Relaxed surfaces of HfVAs (I4/mmm)

Miller indices refer to the conventional cell with roughly a = 3.7 Å, c = 14.3 Å. A slab's termination, or an adsorbate's site, needn't be the most stable one. Unless it was free, the lattice is the bulk crystal's, which may come from another functional.

A (112) slab (10 As, 10 Hf and 10 V atoms), relaxed in r2SCAN:
30
Lattice="5.2855 0 0 0 7.4958 0 0 0 26.0903" pbc="T T F"
As 5.285 1.724 7.397
Hf 2.642 2.207 7.905
V 1.266 7.051 8.182
V 4.017 7.052 8.181
As 2.642 4.855 8.416
Hf 0 4.247 8.572
As 2.643 0.736 10.039
Hf 0 1.383 10.198
V 1.335 6.072 10.537
V 3.952 6.072 10.536
Hf 2.643 3.368 10.912
As 0 3.94 11.194
As 0 7.318 12.438
Hf 2.643 0.429 12.691
V 1.321 5.166 13.045
V 3.964 5.166 13.045
Hf 0 2.408 13.399
As 2.643 3.015 13.652
As 2.643 6.393 14.897
Hf 0 6.965 15.178
V 1.308 4.261 15.553
V 3.977 4.261 15.554
Hf 2.643 1.454 15.892
As 0 2.101 16.051
Hf 2.643 6.085 17.518
As 0 5.478 17.675
V 1.377 3.281 17.908
V 3.911 3.281 17.909
Hf 0.001 0.63 18.185
As 2.643 1.114 18.694

A (001) slab (4 As, 4 Hf and 4 V atoms), relaxed in r2SCAN:
12
Lattice="3.7374 0 0 0 3.7374 0 0 0 26.8947" pbc="T T F"
Hf 0 0 7.805
As 1.869 1.869 8.019
V 1.869 0 9.955
V 0 1.869 9.955
As 1.869 1.869 11.746
Hf 0 0 12.363
Hf 1.869 1.869 14.531
As 0 0 15.148
V 1.869 0 16.939
V 0 1.869 16.94
As 0 0 18.875
Hf 1.869 1.869 19.09

A (1 1 12) slab (20 As, 20 Hf and 20 V atoms, net moment 1.7 μB), relaxed in r2SCAN:
60
Lattice="5.2855 0 0 2.6427 17.3387 0 0 0 28.0162" pbc="T T F"
Hf 5.29 2.074 7.839
As 2.644 2.383 7.835
Hf 5.304 17.045 8.796
As 2.658 17.047 8.978
V 1.209 4.061 9.312
V 3.955 4.107 9.3
Hf 2.647 14.501 9.868
As 5.291 14.615 10.052
V 4.014 1.76 10.234
V 1.386 1.679 10.262
As 5.256 6.116 10.292
Hf 2.615 6.198 11.031
Hf 5.289 12.051 10.952
As 2.645 12.109 11.133
V 3.942 16.575 11.284
V 6.589 16.629 11.263
As 2.642 3.605 11.45
Hf 5.289 3.87 12.026
Hf 2.646 9.516 11.958
As 5.288 9.736 12.323
V 6.625 14.146 12.342
As 5.297 1.184 12.423
V 3.995 14.104 12.361
Hf 5.28 7.093 12.909
Hf 2.655 1.42 13.023
V 6.595 11.727 13.442
As 5.289 16.069 13.432
As 2.64 7.342 13.498
V 3.935 11.685 13.462
Hf 2.64 4.694 13.986
Hf 2.645 16.324 14.03
As 2.646 13.676 14.518
As 5.282 4.949 14.584
V 3.976 9.291 14.574
V 6.636 9.333 14.555
Hf 5.274 2.26 14.993
Hf 5.291 13.925 15.107
As 2.631 2.495 15.593
V 1.291 6.914 15.655
V 3.946 6.872 15.674
As 5.283 11.283 15.693
Hf 5.282 17.149 15.99
Hf 2.639 11.502 16.059
As 5.286 0.075 16.566
V 1.344 4.443 16.732
V 3.982 4.389 16.753
As 2.64 8.909 16.883
Hf 2.67 14.82 16.986
Hf 5.282 8.967 17.065
As 5.315 14.902 17.725
V 3.914 1.92 17.782
V 1.257 2 17.754
As 5.28 6.403 17.964
Hf 2.639 6.518 18.149
V 6.616 16.911 18.717
V 4.077 16.957 18.705
As 2.628 3.971 19.038
Hf 5.267 3.973 19.22
As 5.284 1.296 20.181
Hf 2.638 1.605 20.177

A (1 0 13) slab (20 As, 20 Hf and 20 V atoms, net moment 0.7 μB), relaxed in r2SCAN with the first 27 atoms held:
60
Lattice="3.7374 0 0 -1.8687 25.2856 0 0 0 27.9831" pbc="T T F"
As 0 14.162 11.736
V 0 20.05 11.918
As 1.869 0.652 12.1
Hf 0 2.623 12.189
V 1.869 18.255 12.436
Hf 1.869 8.601 12.684
As 0 10.572 12.773
V 0 16.459 12.955
As 0 22.347 13.137
Hf 1.869 24.318 13.226
V 1.869 14.664 13.473
Hf 1.869 5.01 13.721
As 0 6.981 13.809
V 0 12.869 13.992
As 0 18.756 14.174
Hf 1.869 20.727 14.262
V 1.869 11.073 14.51
Hf 1.869 1.419 14.758
As 0 3.39 14.846
V 0 9.278 15.028
As 0 15.166 15.21
Hf 1.869 17.136 15.299
V 1.869 7.482 15.547
Hf 0 23.114 15.794
As 1.869 25.085 15.883
V 0 5.687 16.065
As 0 11.575 16.247
As 1.869 3.387 7.591
Hf 0 1.478 7.763
As 0 24.988 8.501
Hf 1.869 23.092 8.819
V 0 3.944 9.277
As 0 21.332 9.542
V 1.869 2.038 9.879
Hf 1.869 19.462 9.862
V 0 0.155 10.379
As 0 17.718 10.578
Hf 1.869 15.863 10.908
V 0 23.662 10.883
As 1.869 4.339 11.035
Hf 0 6.267 11.255
V 1.869 21.847 11.406
Hf 1.869 12.277 11.949
Hf 1.869 13.457 16.034
V 1.869 3.881 16.585
Hf 0 19.481 16.796
As 1.869 21.445 16.878
V 0 2.059 17.111
Hf 1.869 9.877 17.075
As 0 8.013 17.404
V 1.869 0.247 17.626
Hf 1.869 6.262 18.135
V 1.869 23.706 18.103
As 0 4.385 18.449
V 0 21.784 18.616
V 1.869 19.901 18.979
Hf 1.869 2.605 19.161
As 0 0.696 19.51
Hf 0 24.165 20.204
As 1.869 22.218 20.363

A (116) slab (12 As, 12 Hf and 12 V atoms, net moment 0.5 μB), relaxed in r2SCAN:
36
Lattice="5.2855 0 0 0 10.5858 0 0 0 25.6597" pbc="T T F"
As 2.673 3.487 7.695
Hf 0.035 3.204 7.769
V 3.97 5.626 8.486
V 1.206 5.559 8.569
As 5.27 7.841 8.82
Hf 2.642 1.173 9.352
Hf 2.624 8.152 9.521
As 5.282 1.395 9.675
V 4.065 3.715 10.13
V 1.454 3.557 10.246
As 2.659 5.813 10.704
Hf 5.275 9.619 10.97
Hf 0.013 6.276 11.172
As 2.635 10.07 11.457
V 3.882 1.734 11.902
V 1.23 1.609 12.024
As 0.011 3.85 12.42
Hf 2.635 7.683 12.737
Hf 2.65 4.282 12.923
As 5.275 8.115 13.239
V 4.055 10.356 13.636
V 1.403 10.23 13.758
As 2.65 1.895 14.202
Hf 5.272 5.689 14.487
Hf 0.011 2.345 14.69
As 2.626 6.152 14.956
V 3.831 8.407 15.414
V 1.22 8.25 15.529
As 0.004 10.57 15.985
Hf 2.662 3.813 16.139
Hf 2.643 0.206 16.307
As 0.016 4.124 16.84
V 4.079 6.406 17.091
V 1.315 6.338 17.173
Hf 5.25 8.761 17.89
As 2.613 8.478 17.965

A (118) slab (16 As, 16 Hf and 16 V atoms, net moment 1.6 μB), relaxed in r2SCAN:
48
Lattice="5.2855 0 0 2.6427 12.6866 0 0 0 27.8336" pbc="T T F"
As 2.647 3.022 7.744
Hf 5.296 2.701 7.799
V 1.184 4.926 8.905
V 3.939 5.002 8.856
Hf 2.646 0.559 9.143
As 5.286 0.561 9.335
As 5.246 7.141 9.486
V 4.036 2.853 10.191
Hf 2.608 7.363 10.212
V 1.406 2.724 10.275
Hf 2.657 10.826 10.529
As 5.296 11.123 10.877
As 2.642 4.869 11.067
Hf 5.288 5.253 11.6
V 1.225 0.488 11.739
V 3.893 0.636 11.651
Hf 5.284 8.584 11.874
As 2.643 8.934 12.42
As 5.288 2.673 12.469
Hf 2.645 3.027 13.03
V 6.694 11.12 13.131
V 4.058 10.977 13.236
Hf 2.641 6.402 13.366
As 2.643 0.453 13.924
As 5.286 6.777 13.91
Hf 5.287 0.829 14.468
V 6.513 8.941 14.597
V 3.877 8.798 14.703
Hf 5.284 4.204 14.804
As 2.64 4.558 15.364
As 2.643 10.983 15.414
Hf 5.287 11.334 15.959
V 1.418 6.743 16.095
Hf 2.64 1.978 16.234
V 4.036 6.595 16.183
As 5.287 2.362 16.766
As 5.275 8.795 16.957
Hf 2.629 9.092 17.305
V 3.892 4.378 17.643
V 1.236 4.507 17.558
Hf 2.678 12.554 17.622
As 2.682 0.09 18.348
As 2.643 6.67 18.498
Hf 5.282 6.672 18.69
V 1.459 2.305 18.929
V 3.989 2.229 18.978
Hf 2.632 4.53 20.034
As 5.281 4.209 20.09

A (1 1 10) slab (18 As, 18 Hf and 18 V atoms, net moment 1.4 μB), relaxed in r2SCAN:
54
Lattice="5.2855 0 0 0 14.9601 0 0 0 27.9844" pbc="T T F"
Hf 0.004 2.35 7.821
As 2.644 2.66 7.791
Hf 2.662 0.056 8.961
As 0.016 0.083 9.138
V 1.214 4.446 9.139
V 3.957 4.485 9.125
As 5.257 6.563 9.955
V 4.012 2.217 10.235
Hf 5.284 12.581 10.203
V 1.381 2.147 10.266
As 2.643 12.671 10.379
Hf 2.617 6.706 10.693
As 2.643 4.154 11.306
Hf 2.648 10.127 11.365
V 1.306 14.744 11.471
V 3.951 14.781 11.453
As 0.004 10.347 11.707
Hf 0.004 4.464 11.863
As 0.012 1.814 12.46
Hf 5.281 7.75 12.481
V 1.342 12.385 12.735
V 3.958 12.398 12.728
Hf 2.655 2.102 13.045
As 2.642 8.051 13.049
Hf 2.642 5.445 13.745
As 2.644 14.411 13.662
V 1.321 10.079 13.992
V 3.964 10.079 13.992
Hf 0 14.714 14.24
As 5.284 5.747 14.322
Hf 5.273 3.097 14.939
As 0.001 12.107 14.935
V 1.301 7.773 15.249
V 3.97 7.76 15.257
As 2.631 3.385 15.524
Hf 2.647 12.408 15.503
Hf 2.639 0.734 16.122
As 2.639 9.812 16.277
V 1.337 5.415 16.514
V 3.977 5.377 16.531
Hf 5.28 10.032 16.62
As 0 1.045 16.678
Hf 0.026 13.452 17.292
As 0 7.488 17.605
V 3.916 2.981 17.749
V 1.261 3.051 17.719
Hf 2.645 7.577 17.781
As 2.671 13.595 18.029
V 1.428 0.752 18.845
As 2.627 5.115 18.847
V 3.972 0.713 18.86
Hf 5.266 5.142 19.023
As 5.285 2.538 20.193
Hf 2.639 2.848 20.163

A (1 0 11) slab (18 As, 18 Hf and 18 V atoms), relaxed in r2SCAN with the first 23 atoms held:
54
Lattice="3.7374 0 0 -1.8687 21.7196 0 0 0 28.0787" pbc="T T F"
As 1.869 1.081 12.13
Hf 0 3.053 12.124
V 0 16.911 12.229
Hf 1.869 9.048 12.333
As 0 11.021 12.328
V 1.869 15.142 12.832
As 0 19.263 13.337
Hf 1.869 21.236 13.331
V 0 13.374 13.436
Hf 1.869 5.511 13.541
As 0 7.484 13.535
V 1.869 11.605 14.039
As 0 15.726 14.544
Hf 1.869 17.699 14.538
V 0 9.836 14.643
Hf 1.869 1.974 14.748
As 0 3.947 14.742
V 1.869 8.068 15.246
Hf 1.869 14.162 15.745
V 0 6.299 15.85
As 0 12.189 15.751
As 0 0.41 15.949
Hf 0 20.157 15.955
As 1.869 3.601 7.496
Hf 0 1.702 7.756
As 0 21.684 8.578
Hf 1.869 19.807 8.987
V 0 4.233 9.154
V 1.869 2.36 9.845
As 0 18.082 9.793
Hf 1.869 16.229 10.195
V 0 0.506 10.433
As 1.869 4.712 10.89
Hf 0 6.649 11.017
As 0 14.521 11.009
V 0 20.472 11.022
Hf 1.869 12.675 11.414
V 1.869 18.69 11.628
V 1.869 4.517 16.456
Hf 1.869 10.531 16.668
V 0 2.725 17.067
As 0 8.686 17.075
Hf 0 16.576 17.127
As 1.869 18.541 17.116
V 1.869 0.942 17.669
Hf 1.869 6.971 17.888
V 1.869 20.859 18.233
As 0 5.112 18.294
V 0 18.963 18.836
Hf 1.869 3.369 19.091
V 1.869 17.101 19.289
As 0 1.479 19.53
Hf 0 21.418 20.31
As 1.869 19.48 20.561

A (114) slab (10 As, 10 Hf and 10 V atoms, net moment 0.7 μB), relaxed in r2SCAN:
30
Lattice="5.2855 0 0 2.6427 8.7829 0 0 0 24.2688" pbc="T T F"
As 2.618 4.166 7.633
Hf 5.26 3.694 7.689
As 5.236 8.623 7.838
V 6.451 6.328 8.02
V 3.934 6.371 7.975
Hf 5.237 0.296 8.444
Hf 2.651 2.06 9.539
As 5.294 2.52 10.013
V 3.994 4.807 9.977
V 6.659 4.769 10.03
As 2.627 7.03 10.087
Hf 5.269 7.565 10.454
Hf 5.271 0.461 11.716
As 2.632 0.988 12.091
V 1.321 3.217 12.134
V 3.964 3.217 12.134
As 5.296 5.445 12.177
Hf 2.657 5.972 12.553
Hf 5.302 7.651 13.815
V 1.269 1.664 14.239
As 2.658 8.186 14.182
V 3.934 1.626 14.291
As 2.634 3.913 14.256
Hf 5.277 4.373 14.73
Hf 2.691 6.137 15.825
V 1.477 0.105 16.249
V 3.994 0.062 16.294
As 5.335 6.593 16.431
As 5.311 2.267 16.635
Hf 2.668 2.739 16.58

A (109) slab (16 As, 16 Hf and 16 V atoms, net moment 0.1 μB), relaxed in r2SCAN with the first 23 atoms held:
48
Lattice="3.7374 0 0 -1.8687 18.2225 0 0 0 28.4083" pbc="T T F"
As 1.869 12.578 11.816
Hf 0 10.61 11.952
V 0 16.724 12.046
Hf 1.869 4.615 12.14
As 0 2.647 12.276
V 1.869 14.999 12.765
As 1.869 9.129 13.255
Hf 0 7.161 13.391
V 0 13.274 13.485
Hf 1.869 1.165 13.579
As 1.869 17.42 13.715
V 1.869 11.55 14.204
As 1.869 5.68 14.693
Hf 0 3.712 14.829
V 0 9.825 14.923
Hf 0 15.938 15.018
As 1.869 13.97 15.154
V 1.869 8.1 15.643
As 1.869 2.23 16.132
Hf 0 0.262 16.268
V 0 6.376 16.362
Hf 0 12.489 16.456
As 1.869 10.521 16.592
As 0 4.982 7.5
Hf 1.869 3.064 7.878
V 0 7.44 8.616
As 0 1.34 8.779
V 1.869 5.611 9.186
Hf 0 17.703 9.345
V 0 3.761 9.914
As 1.869 16.01 10.242
V 1.869 2.006 10.596
Hf 1.869 8.114 10.741
Hf 0 14.191 10.777
As 0 6.148 10.876
V 0 0.259 11.315
V 1.869 4.631 17.085
Hf 0 8.918 17.627
Hf 1.869 14.967 17.6
As 0 16.916 17.611
V 0 2.914 17.787
As 1.869 7.105 18.16
V 1.869 1.109 18.498
Hf 0 5.431 19.066
V 1.869 17.51 19.316
As 1.869 3.584 19.598
Hf 0 1.91 20.539
As 1.869 0.031 20.926

A (107) slab (24 As, 24 Hf and 24 V atoms, net moment 2 μB), relaxed in r2SCAN:
72
Lattice="7.4748 0 0 -1.8687 14.843 0 0 0 25.5973" pbc="T T F"
As 1.855 10.741 7.584
As 5.619 10.741 7.585
V 3.739 14.517 7.642
Hf -0.001 8.881 8.162
Hf 3.738 8.897 8.157
V 1.757 13.156 8.414
V 5.716 13.153 8.418
As 0.043 0.838 8.932
As 3.696 0.843 8.93
Hf 1.862 2.812 8.962
Hf 5.616 2.756 8.971
V 3.736 11.676 9.14
As 1.866 7.286 9.257
As 5.609 7.279 9.257
V 0.001 11.443 9.323
Hf 0.008 5.309 9.749
Hf 3.731 5.315 9.743
V 2.041 9.874 10.129
V 5.434 9.877 10.13
Hf 0 14.374 10.531
Hf 3.738 14.393 10.54
V 0 8.348 10.91
As 1.884 12.396 10.859
As 5.591 12.397 10.857
V 3.738 8.079 11.043
As 1.87 4.093 11.288
As 5.606 4.089 11.273
Hf 0 2.134 11.511
Hf 3.738 2.139 11.509
V 1.721 6.599 11.842
V 5.755 6.592 11.841
Hf -0.002 11.048 12.307
Hf 3.74 11.04 12.317
As 1.865 9.082 12.586
As 5.609 9.077 12.58
V 3.741 5.103 12.711
V -0.004 4.82 12.886
As 1.872 0.842 13.011
As 5.604 0.846 13.017
Hf 1.871 13.719 13.29
Hf 5.604 13.726 13.28
V 2.017 3.325 13.755
V 5.457 3.332 13.756
Hf -0.001 7.784 14.088
Hf 3.737 7.789 14.086
As 1.868 5.83 14.309
As 5.606 5.835 14.324
V -0.001 1.845 14.554
V 3.738 1.576 14.687
As -0.015 12.371 14.738
As 3.753 12.369 14.74
Hf 1.869 10.393 15.066
Hf 5.606 10.373 15.057
V 1.696 0.05 15.468
V 5.778 0.046 15.468
Hf 3.73 4.614 15.848
Hf 0.007 4.609 15.855
As 1.871 2.638 16.34
As 5.603 2.645 16.341
V 1.867 13.324 16.274
V 5.608 13.09 16.457
Hf 1.875 7.112 16.635
Hf 5.597 7.168 16.626
As 0.042 9.08 16.668
As 3.694 9.086 16.665
V 0.112 11.611 17.183
V 3.627 11.613 17.18
Hf 0 1.026 17.441
Hf 3.738 1.043 17.435
V 5.605 10.249 17.956
As 0.013 14.025 18.014
As 3.725 14.025 18.012

A (2 1 11) slab (22 As, 22 Hf and 22 V atoms, net moment 1.3 μB), relaxed in r2SCAN with the first 29 atoms held:
66
Lattice="8.3571 0 0 2.5071 11.5633 0 0 0 27.0002" pbc="T T F"
Hf 2.507 5.828 11.384
As 5.014 6.876 11.389
V 8.357 9.966 11.472
As 0.836 1.493 11.556
Hf 3.343 2.54 11.56
V 2.507 10.63 11.979
Hf 7.521 7.157 12.398
As 10.029 8.205 12.403
V 5.014 11.295 12.486
As 5.85 2.821 12.57
Hf 8.357 3.869 12.574
V 5.014 0.396 12.993
Hf 4.179 8.486 13.412
As 6.686 9.533 13.417
V 7.521 1.06 13.5
As 2.507 4.15 13.583
Hf 5.014 5.198 13.588
V 1.671 1.724 14.007
Hf 9.193 9.814 14.426
As 3.343 10.862 14.431
V 4.179 2.389 14.514
As 7.521 5.479 14.597
Hf 1.671 6.527 14.602
V 6.686 3.053 15.021
As 5.85 0.628 15.445
Hf 5.85 11.143 15.44
V 0.836 3.718 15.528
As 4.179 6.808 15.611
Hf 6.686 7.855 15.616
As 8.312 7.579 7.411
Hf 2.404 8.584 7.759
V 7.384 5.115 8.054
As 4.982 9.023 8.342
V 1.618 5.898 8.485
Hf 7.515 9.856 8.718
V 4.034 6.631 8.962
As 3.342 4.131 9.277
V 6.648 7.265 9.418
As 10.016 10.487 9.417
Hf 0.776 3.225 9.501
Hf 4.172 11.377 9.629
V 9.232 7.938 9.949
Hf 5.816 4.49 10.376
As 8.324 5.564 10.413
As 4.202 0.211 10.454
V 3.356 8.68 10.475
Hf 6.736 1.262 10.554
V 5.833 9.311 10.945
V 3.339 4.387 16.064
Hf 8.31 0.851 16.443
As 2.479 1.9 16.54
V 5.819 4.974 16.501
As 9.26 8.161 16.638
Hf 3.408 9.196 16.598
V 8.314 5.768 17.055
Hf 5.003 2.277 17.366
Hf 8.377 10.51 17.47
As 7.523 3.183 17.557
V 2.473 6.379 17.631
As 5.859 9.506 17.744
V 5.248 6.985 17.986
Hf 1.67 3.794 18.276
V 7.633 7.758 18.556
As 4.196 4.647 18.659
Hf 6.771 5.021 19.24
As 9.189 6.009 19.588

A (107) slab (12 As, 12 Hf and 12 V atoms, net moment 0.1 μB), relaxed in r2SCAN with the first 15 atoms held:
36
Lattice="3.7374 0 0 -1.8687 14.843 0 0 0 27.0182" pbc="T T F"
Hf 0 12.085 11.359
V 0 1.689 11.743
Hf 1.869 6.136 12.127
As 0 4.191 12.453
V 1.869 0.042 12.626
As 1.869 10.737 12.799
Hf 0 8.791 13.125
V 1.869 13.238 13.509
Hf 1.869 2.842 13.893
As 0 0.897 14.22
V 0 11.592 14.392
As 1.869 7.443 14.565
Hf 0 5.498 14.891
V 1.869 9.945 15.275
Hf 0 14.392 15.66
As 0 6.029 7.474
Hf 1.869 4.153 8.04
V 0 8.59 8.342
As 0 2.525 9.105
V 1.869 6.822 9.089
Hf 1.869 0.731 9.836
V 0 5.056 9.995
Hf 1.869 9.472 10.397
As 0 7.53 10.716
V 1.869 3.364 10.843
As 1.869 13.982 10.925
As 1.869 12.496 16.083
V 0 8.303 16.15
As 1.869 4.072 16.38
Hf 0 2.131 16.553
V 1.869 6.567 17.028
Hf 0 10.929 17.178
As 1.869 9.146 17.886
V 0 4.841 18.017
Hf 0 7.572 18.983
As 1.869 5.736 19.549

A (219) slab (20 As, 20 Hf and 20 V atoms, net moment 1.1 μB), relaxed in r2SCAN with the first 21 atoms held:
60
Lattice="8.3571 0 0 -2.5071 10.2847 0 0 0 26.7644" pbc="T T F"
As 2.507 0.706 11.285
V 5.85 3.772 11.672
As 0.836 6.839 12.06
V 0 4.384 12.242
Hf 3.343 7.881 12.168
Hf 5.014 0.886 12.317
As 7.521 1.928 12.425
V 2.507 4.995 12.812
As 5.85 8.061 13.2
Hf 0 9.104 13.308
V 5.014 5.606 13.382
Hf 1.671 2.108 13.457
As 4.179 3.15 13.565
V -0.836 6.217 13.952
As 2.507 9.284 14.34
Hf 7.521 0.041 14.448
V 1.671 6.828 14.522
Hf 6.686 3.33 14.597
As 0.836 4.373 14.705
V 4.179 7.439 15.092
As 1.671 0.222 15.48
As 5.804 1.892 7.41
Hf -0.083 2.804 7.827
V 2.399 9.623 7.796
V 7.478 0.094 8.321
As 2.493 3.156 8.492
Hf 4.98 4.153 8.843
V 1.568 0.733 8.852
As -1.68 8.523 8.907
Hf 4.121 7.563 9.025
V 4.191 1.358 9.389
As -0.823 4.493 9.696
Hf 1.752 5.465 9.893
V 6.707 1.943 9.962
Hf 0.805 8.733 10.037
As 3.318 9.79 10.194
V 0.847 2.583 10.54
As 4.197 5.634 10.933
Hf 6.677 6.693 10.991
V 3.326 3.179 11.085
Hf 5.845 9.941 11.202
Hf 4.221 1.267 15.579
V -1.691 8.053 15.696
Hf 3.361 4.493 15.774
As 5.831 5.589 15.788
V 0.804 8.581 16.179
As 6.771 1.453 16.665
Hf 0.916 2.487 16.688
V 3.318 9.289 16.811
Hf -0.104 5.743 16.864
As 2.494 6.704 17.04
V 5.808 9.821 17.433
Hf 5.862 3.737 17.67
V 2.759 0.126 17.847
As 3.372 2.64 17.891
Hf 5.056 6.975 17.919
As -0.826 8.049 18.267
V 5.133 0.784 18.511
Hf 1.74 8.332 18.931
As 4.199 9.182 19.335

A (105) slab (10 As, 10 Hf and 10 V atoms, net moment 0.5 μB), relaxed in r2SCAN with the first 11 atoms held:
30
Lattice="3.7374 0 0 -1.8687 11.6835 0 0 0 26.8675" pbc="T T F"
As 0 1.359 11.988
Hf 1.869 8.393 12.019
V 0 3.939 12.312
As 0 6.519 12.636
Hf 0 11.169 12.604
V 1.869 2.445 13.434
As 1.869 10.054 14.232
Hf 1.869 5.404 14.263
V 0 0.95 14.556
Hf 0 8.18 14.848
As 0 3.53 14.88
As 0 7.365 7.453
Hf 1.869 5.645 8.296
V 1.869 8.507 8.816
As 0 4.247 9.638
Hf 1.869 11.424 9.895
V 0 6.951 10.074
Hf 1.869 2.377 10.349
As 0 9.528 10.317
V 1.869 5.374 11.215
V 0 11.177 15.68
Hf 1.869 2.483 16.518
As 1.869 7.056 16.459
V 1.869 9.633 16.788
Hf 0 5.181 17.043
As 0 0.617 17.266
V 0 8.022 17.957
Hf 0 10.836 18.579
V 1.869 6.387 18.959
As 1.869 9.066 19.423

A (106) slab (22 As, 22 Hf and 22 V atoms, net moment 0.2 μB), relaxed in r2SCAN with the first 28 atoms held:
66
Lattice="3.7374 0 0 0 26.4512 0 0 0 27.9769" pbc="T T F"
Hf 1.869 24.676 11.92
V 0 2.688 12.006
V 0 15.913 12.006
Hf 1.869 7.15 12.093
As 0 5.231 12.548
As 1.869 11.786 12.456
Hf 0 9.867 12.911
V 1.869 1.104 12.997
V 1.869 14.329 12.997
Hf 0 18.792 13.084
As 0 23.427 13.447
As 1.869 16.872 13.539
Hf 1.869 21.508 13.902
V 0 12.745 13.988
V 0 25.971 13.988
Hf 1.869 3.982 14.075
As 1.869 8.618 14.438
As 0 2.063 14.53
Hf 0 6.698 14.893
V 1.869 11.161 14.98
V 1.869 24.386 14.98
Hf 0 15.623 15.066
As 0 20.259 15.429
As 1.869 13.704 15.521
Hf 1.869 18.34 15.884
V 0 9.577 15.971
V 0 22.802 15.971
Hf 1.869 0.814 16.057
As 0 6.726 7.455
Hf 1.869 4.89 8.143
V 0 9.339 8.153
As 1.869 18.315 8.454
V 1.869 7.625 9.013
Hf 0 16.48 9.146
V 1.869 20.942 9.139
As 0 3.335 9.31
V 0 5.921 10.034
V 0 19.229 10.006
Hf 1.869 1.6 10.164
Hf 1.869 10.354 10.157
As 1.869 14.917 10.339
As 0 8.439 10.591
Hf 0 12.992 10.923
V 1.869 4.291 10.995
V 1.869 17.53 11.032
Hf 0 21.984 11.136
As 0 0.088 11.363
As 1.869 20.066 11.578
As 1.869 5.394 16.485
As 0 25.403 16.603
Hf 0 3.465 16.767
V 1.869 7.94 16.956
V 1.869 21.232 16.953
Hf 0 12.523 17.055
As 0 17.032 17.471
As 1.869 10.598 17.615
Hf 1.869 15.11 17.755
Hf 1.869 23.918 17.805
V 0 19.561 17.947
V 0 6.296 18.063
As 0 22.191 18.634
Hf 0 9.098 18.844
V 1.869 17.901 19.055
As 1.869 7.305 19.528
Hf 1.869 20.696 19.831
As 0 18.902 20.519

A (103) slab (16 As, 16 Hf and 16 V atoms, net moment 0.6 μB), relaxed in r2SCAN with the first 18 atoms held:
48
Lattice="7.4748 0 0 -1.8687 8.9795 0 0 0 26.6781" pbc="T T F"
Hf 0 1.24 12.147
Hf 3.737 1.24 12.147
V 0 4.313 12.21
V 3.737 4.313 12.21
Hf 0 7.386 12.274
Hf 3.737 7.386 12.274
As 1.869 5.725 13.339
As 5.606 5.725 13.339
V 1.869 3.146 13.67
V 5.606 3.146 13.67
As 1.869 0.567 14.001
As 5.606 0.567 14.001
V 0 1.979 15.13
V 3.737 1.979 15.13
Hf 1.869 7.886 15.066
Hf 5.606 7.886 15.066
Hf 0 5.052 15.193
Hf 3.737 5.052 15.193
As -0.004 1.42 7.549
V 5.61 7.875 7.842
V 1.864 7.933 7.864
As 1.873 5.259 8.1
As 5.602 5.259 8.104
Hf 0.004 3.545 9.129
Hf 3.735 3.58 9.225
Hf 1.904 0.734 9.346
Hf 5.568 0.73 9.35
V 0.01 6.641 9.281
V 3.728 6.638 9.293
As 1.867 8.04 10.445
As 5.608 8.065 10.428
V 1.874 5.464 10.757
V 5.601 5.476 10.758
As 1.858 2.887 11.048
As 5.616 2.892 11.044
As 1.87 3.398 16.205
As 5.606 3.39 16.22
V 1.878 0.837 16.582
V 5.595 0.867 16.634
As -0.003 7.237 17.018
As 3.741 7.288 17.077
Hf 1.87 5.496 17.826
Hf 5.605 5.48 17.843
V -1.833 8.848 17.977
V 1.831 8.824 18.002
Hf 0.019 2.873 18.061
Hf 3.719 2.872 18.063
As 1.87 1.222 19.203

A (104) slab (18 As, 18 Hf and 18 V atoms, net moment 0.1 μB), relaxed in r2SCAN with the first 20 atoms held:
54
Lattice="3.7374 0 0 0 20.5013 0 0 0 27.867" pbc="T T F"
Hf 1.869 9.907 11.877
Hf 0 12.73 12.154
As 0 2.912 12.615
V 0 5.512 12.655
As 0 8.112 12.695
V 0 15.763 12.655
Hf 0 18.795 13.155
Hf 1.869 1.117 13.433
V 1.869 4.149 13.934
As 1.869 11.8 13.894
V 1.869 14.4 13.934
As 1.869 17 13.973
Hf 1.869 7.182 14.434
Hf 0 10.005 14.712
As 0 0.187 15.172
V 0 2.787 15.212
V 0 13.037 15.212
As 0 5.387 15.252
Hf 0 16.07 15.713
Hf 1.869 18.893 15.99
As 0 8.371 7.453
Hf 1.869 6.749 8.474
V 1.869 9.641 8.697
As 1.869 17.15 8.749
Hf 1.869 12.676 9.442
Hf 0 15.317 9.58
As 0 5.514 9.966
V 0 18.359 10.047
V 0 8.249 10.104
As 0 10.84 10.065
Hf 0 1.058 10.727
Hf 1.869 3.731 10.875
As 1.869 19.711 11.329
V 1.869 6.815 11.405
As 1.869 14.523 11.371
V 1.869 17.11 11.362
As 1.869 9.087 16.432
V 1.869 1.462 16.492
V 1.869 11.688 16.494
As 1.869 14.273 16.537
Hf 1.869 4.537 16.997
Hf 0 7.3 17.226
As 0 17.948 17.712
V 0 0.048 17.758
V 0 10.313 17.78
As 0 2.756 17.943
Hf 0 13.37 18.304
Hf 1.869 16.154 18.507
V 1.869 8.791 18.99
As 1.869 11.518 19.149
V 1.869 19.073 19.095
Hf 1.869 1.44 19.409
V 0 17.562 20.273
As 0 20.273 20.439
